Relaxed crystal structures

Ge2SeS (Pmn21), relaxed in r2SCAN+rVV10:
{"group": "Pmn2_1", "cell": {"a": 3.703, "b": 10.75, "c": 4.5}, "sites": [["Ge", "2a", 0, 0.8711, 0.11], ["Se", "2a", 0, 0.1048, -0.0095], ["Ge", "2a", 0, 0.3773, 0.3672], ["S", "2a", 0, 0.5941, 0.5172]]}

Hg3Ge17 (Fd-3m), relaxed in r2SCAN+rVV10:
{"group": "Fd-3m", "origin": 2, "cell": {"a": 15.33}, "sites": [["Ge", "8a", 0.125, 0.125, 0.125], ["Ge", "32e", 0.2175, 0.2175, 0.2175], ["Ge", "96g", 0.1827, 0.1827, 0.3709], ["Hg", "16c", 0, 0, 0], ["Hg", "8b", 0.375, 0.375, 0.375]]}

Hg3Ge23 (Pm-3n), relaxed in r2SCAN:
{"group": "Pm-3n", "cell": {"a": 10.628}, "sites": [["Ge", "6c", 0.25, 0, 0.5], ["Ge", "16i", 0.1838, 0.1838, 0.1838], ["Ge", "24k", 0, 0.3072, 0.1175], ["Hg", "6d", 0.25, 0.5, 0]]}

Ge4Se (Cmcm), relaxed in r2SCAN+rVV10:
{"group": "Cmcm", "cell": {"a": 4.036, "b": 30.345, "c": 3.865}, "sites": [["Ge", "4c", 0, 0.024, 0.25], ["Ge", "4c", 0, 0.5701, 0.25], ["Ge", "4c", 0, 0.3819, 0.25], ["Ge", "4c", 0, 0.8362, 0.25], ["Se", "4c", 0, 0.2122, 0.25]]}

Se8S (C2), relaxed in r2SCAN+rVV10:
{"group": "C2", "cell": {"a": 7.394, "b": 4.347, "c": 14.893, "beta": 90.21}, "sites": [["S", "2a", 0, 0.206, 0], ["Se", "4c", 0.1153, 0.8963, 0.1054], ["Se", "4c", 0.8872, 0.8949, 0.2185], ["Se", "4c", 0.0011, 0.2358, 0.3311], ["Se", "4c", 0.1149, 0.8956, 0.4438]]}

Se33S4 (C2), relaxed in r2SCAN+rVV10:
{"group": "C2", "cell": {"a": 15.463, "b": 26.049, "c": 5.005, "beta": 89.77}, "sites": [["S", "2a", 0, 0.0443, 0], ["S", "4c", 0.0742, -0.0012, 0.2461], ["S", "2b", 0, 0.9554, 0.5], ["Se", "2a", 0, 0.2037, 0], ["Se", "2a", 0, 0.3646, 0], ["Se", "2a", 0, 0.5334, 0], ["Se", "2a", 0, 0.7023, 0], ["Se", "2a", 0, 0.8658, 0], ["Se", "4c", 0.0561, 0.1485, 0.3368], ["Se", "4c", 0.0555, 0.3082, 0.3336], ["Se", "4c", 0.0548, 0.4762, 0.3314], ["Se", "4c", 0.0549, 0.6455, 0.3323], ["Se", "4c", 0.0558, 0.8109, 0.3339], ["Se", "4c", 0.2572, 0.1186, 0.0139], ["Se", "4c", 0.312, 0.0614, 0.3459], ["Se", "4c", 0.2016, 0.0637, 0.678], ["Se", "4c", 0.2502, 0.2851, 0.0056], ["Se", "4c", 0.3081, 0.2292, 0.3384], ["Se", "4c", 0.1976, 0.2281, 0.6711], ["Se", "4c", 0.2323, 0.4475, 0.0011], ["Se", "4c", 0.2915, 0.3949, 0.3386], ["Se", "4c", 0.1802, 0.3899, 0.6693]]}

Se8S (C2), relaxed in r2SCAN+rVV10:
{"group": "C2", "cell": {"a": 7.484, "b": 4.302, "c": 29.768, "beta": 90.12}, "sites": [["S", "4c", 0.9017, 0.8935, 0.0241], ["Se", "4c", -0.0046, 0.2242, 0.0776], ["Se", "4c", 0.1091, 0.8847, 0.1341], ["Se", "4c", 0.8818, 0.8843, 0.1904], ["Se", "4c", -0.0036, 0.2262, 0.2466], ["Se", "4c", 0.1109, 0.8842, 0.3029], ["Se", "4c", 0.8842, 0.8842, 0.3592], ["Se", "4c", -0.0012, 0.2261, 0.4155], ["Se", "4c", 0.1133, 0.8842, 0.4718]]}

Se8S (C2), relaxed in r2SCAN+rVV10:
{"group": "C2", "cell": {"a": 7.474, "b": 4.304, "c": 44.66, "beta": 89.87}, "sites": [["S", "2a", 0, 0.19, 0], ["S", "4c", 0.1019, 0.8995, 0.0326], ["Se", "4c", 0.8899, 0.8746, 0.0682], ["Se", "4c", 0.0026, 0.2144, 0.1059], ["Se", "4c", 0.1167, 0.8717, 0.1434], ["Se", "4c", 0.8887, 0.8717, 0.1809], ["Se", "4c", 0.0023, 0.2137, 0.2184], ["Se", "4c", 0.1158, 0.8717, 0.256], ["Se", "4c", 0.8879, 0.8717, 0.2935], ["Se", "4c", 0.0014, 0.2136, 0.3311], ["Se", "4c", 0.1149, 0.8717, 0.3686], ["Se", "4c", 0.8869, 0.8717, 0.4062], ["Se", "4c", 0.0005, 0.2136, 0.4437], ["Se", "4c", 0.114, 0.8717, 0.4812]]}
